Relaxed structures: P-6m2 WN(10-10) on Fm-3m Co2FeSi(100)

2 cells of WN(10-10) on 1 of Co2FeSi(100), with [1-213] along [011]; the film is strained by −1.8% and −3.3% in the plane and +2.7% along its normal. The learned potential PET-MAD placed the film on the substrate, for up to three pairs of terminations. DFT then relaxed up to 6 Å on each side of the interface, with the rest of the substrate held and the rest of the film rigid, and the same atoms of each slab alone.

The interface (10 Co, 5 Fe, 10 N, 5 Si and 10 W atoms), relaxed in r2SCAN+rVV10:
40
Lattice="3.9508 0 0 0 3.9508 0 0 0 38.4" pbc="T T F"
Co 1.975 0 6.745
Co 0 1.975 6.745
Fe 0 0 8.142
Si 1.975 1.975 8.142
Co 1.975 0 9.539
Co 0 1.975 9.539
Si 0 0 10.936
Fe 1.975 1.975 10.936
Co 1.975 0 12.333
Co 0 1.975 12.333
Fe 0 0 13.729
Si 1.975 1.975 13.729
Co 0.001 1.976 15.123
Co 1.975 3.95 15.123
Si 0 0 16.538
Fe 1.977 1.973 16.493
Co 0.002 1.975 17.899
Co 1.976 3.949 17.899
Si 1.978 1.972 19.132
Fe 0.004 3.949 19.531
N 0.972 0.968 21.15
N 2.989 2.985 21.151
W 2.96 0.997 21.94
W 1.002 2.955 21.94
N 0.006 0 23.605
N 1.981 1.975 23.638
W 0.006 1.975 24.449
W 1.982 3.95 24.448
N 0.993 0.985 26.113
N 2.968 2.96 26.113
W 2.97 0.988 26.976
W 0.994 2.963 26.976
N 1.982 1.974 28.633
N 0.007 3.949 28.633
W 0.009 1.975 29.508
W 1.985 3.95 29.508
N 0.995 0.984 31.18
N 2.97 2.96 31.18
W 2.97 0.986 31.932
W 0.995 2.961 31.932

The strained slab of P-6m2 WN(10-10) alone (10 N and 10 W atoms), relaxed in r2SCAN+rVV10:
20
Lattice="3.9508 0 0 0 3.9508 0 0 0 24" pbc="T T F"
N 0.979 0.994 6.615
N 2.955 2.969 6.615
W 2.955 0.994 7.356
W 0.979 2.969 7.356
N 3.942 0.006 9.033
N 1.967 1.981 9.033
W 1.967 0.006 9.866
W 3.942 1.981 9.866
N 0.977 0.991 11.522
N 2.952 2.967 11.522
W 2.954 0.995 12.386
W 0.979 2.97 12.386
N 3.942 0.005 14.042
N 1.967 1.981 14.042
W 1.969 0.006 14.918
W 3.944 1.981 14.918
N 0.979 0.991 16.589
N 2.955 2.966 16.589
W 2.955 0.992 17.342
W 0.979 2.968 17.342

The interface (10 Co, 5 Fe, 10 N, 5 Si and 10 W atoms), relaxed in r2SCAN+rVV10:
40
Lattice="3.9508 0 0 0 3.9508 0 0 0 38.4" pbc="T T F"
Si 0 0 6.631
Fe 1.975 1.975 6.631
Co 1.975 0 8.028
Co 0 1.975 8.028
Fe 0 0 9.425
Si 1.975 1.975 9.425
Co 1.975 0 10.822
Co 0 1.975 10.822
Si 0 0 12.219
Fe 1.975 1.975 12.219
Co 1.975 0 13.616
Co 0 1.975 13.616
Fe 0.001 0.002 15.02
Si 1.976 1.976 15.015
Co 1.976 0.001 16.397
Co 0.001 1.977 16.397
Si 0.003 0.004 17.813
Fe 1.979 1.979 17.8
Co 1.984 0.013 19.17
Co 0.013 1.986 19.169
N 2.912 0.939 20.743
N 0.939 2.913 20.743
W 0.934 0.934 21.519
W 2.913 2.913 21.523
N 3.895 1.921 23.215
N 1.92 3.896 23.215
W 1.919 1.92 24.034
W 3.896 3.897 24.038
N 2.905 0.929 25.692
N 0.93 2.904 25.692
W 0.931 0.933 26.556
W 2.907 2.908 26.556
N 3.895 1.918 28.212
N 1.919 3.894 28.212
W 1.922 1.919 29.087
W 3.897 3.895 29.087
N 2.907 0.929 30.759
N 0.932 2.904 30.759
W 0.932 0.93 31.512
W 2.907 2.905 31.512
